Relaxed structures from a DFT study of the (101)[010] symmetric tilt grain boundary in C11b MoSi2

They can include metastable forms and reference structures, such as a clean host or a free molecule. Learned potentials proposed many of the starting structures, and made any amorphous part.

One form of the boundary (MoSi2), relaxed in r2SCAN:
{"group": "Cmcm", "cell": {"a": 3.202, "b": 8.448, "c": 29.779}, "sites": [["Mo", "4c", 0, 0.3582, 0.75], ["Mo", "8f", 0, 0.0718, 0.5498], ["Mo", "8f", 0, 0.2155, 0.6492], ["Si", "8f", 0, 0.0714, 0.1845], ["Si", "8f", 0, 0.2152, 0.083], ["Si", "8f", 0, 0.3585, 0.2121], ["Si", "8f", 0, 0.3591, 0.5163], ["Si", "8f", 0, 0.4981, 0.1161]]}

The cleaved cell (10 Mo and 20 Si atoms, net moment 0.9 μB), relaxed in r2SCAN:
30
Lattice="3.2018 0 0 -1.6009 4.2242 0 0 0 42.7793" pbc="T T F"
Si -0.004 3.011 7.023
Mo 1.597 1.204 8.179
Si -0.004 3.044 9.295
Si -0.004 0.613 10.078
Mo 1.597 2.407 11.162
Si -0.004 4.21 12.128
Si -0.004 1.814 13.125
Mo 1.597 3.612 14.11
Si 1.597 1.186 15.104
Si -0.004 3.027 16.076
Mo -0.004 0.6 17.075
Si 1.597 2.399 18.061
Si 1.597 0.01 19.047
Mo -0.004 1.814 20.033
Si 1.597 3.615 21.086
Si 1.597 1.191 21.908
Mo -0.004 3.02 23.032
Si 1.597 1.19 24.168
Si 1.597 3.616 24.99
Mo -0.004 1.818 26.031
Si 1.597 0.013 27.03
Si 1.597 2.41 28.017
Mo -0.004 0.611 28.985
Si -0.004 3.038 30
Si 1.597 1.209 30.978
Mo 1.597 3.633 31.934
Si -0.004 1.829 32.973
Si 1.597 0.004 33.959
Mo 1.597 2.463 34.847
Si -0.004 0.699 35.756

The cleaved cell (10 Mo and 20 Si atoms, net moment 0.9 μB), relaxed in r2SCAN:
30
Lattice="3.2018 0 0 -1.6009 4.2242 0 0 0 42.7793" pbc="T T F"
Si -0.004 0.684 7.022
Mo 1.597 2.448 7.931
Si -0.004 4.214 8.819
Si -0.004 1.815 9.805
Mo 1.597 3.619 10.845
Si 1.597 1.196 11.801
Si -0.004 3.026 12.779
Mo -0.004 0.6 13.794
Si 1.597 2.4 14.762
Si 1.597 0.004 15.748
Mo -0.004 1.811 16.748
Si 1.597 3.611 17.789
Si 1.597 1.185 18.611
Mo -0.004 3.018 19.747
Si 1.597 1.193 20.871
Si 1.597 3.617 21.693
Mo -0.004 1.818 22.746
Si 1.597 0.015 23.733
Si 1.597 2.406 24.717
Mo -0.004 0.608 25.704
Si -0.004 3.036 26.702
Si 1.597 1.196 27.674
Mo 1.597 3.624 28.668
Si -0.004 1.826 29.655
Si -0.004 4.223 30.651
Mo 1.597 2.421 31.618
Si -0.004 0.627 32.702
Si -0.004 3.058 33.485
Mo 1.597 1.218 34.601
Si -0.004 3.019 35.757
